Relaxed crystal structures

FeGaO3 (R3c), relaxed in r2SCAN+U:
{"group": "R3c", "cell": {"a": 5.031, "c": 13.576}, "sites": [["Fe", "6a", 0, 0, 0.355], ["Ga", "6a", 0, 0, 0.1447], ["O", "18b", 0.3, -0.0068, 0.2489]]}

TlFeO2 (Ima2), relaxed in r2SCAN+U:
{"group": "Ima2", "cell": {"a": 5.861, "b": 8.114, "c": 5.461}, "sites": [["Tl", "4b", 0.25, 0.1239, 0], ["Fe", "4b", 0.25, 0.6275, 0.0269], ["O", "4a", 0, 0, 0.6301], ["O", "4b", 0.25, 0.6684, 0.69]]}

RbFeO2 (Ima2), relaxed in r2SCAN+U:
{"group": "Ima2", "cell": {"a": 5.879, "b": 8.169, "c": 5.68}, "sites": [["Rb", "4b", 0.25, 0.1321, 0], ["Fe", "4b", 0.25, 0.6279, 0.0123], ["O", "4a", 0, 0, 0.5924], ["O", "4b", 0.25, 0.6798, 0.6915]]}
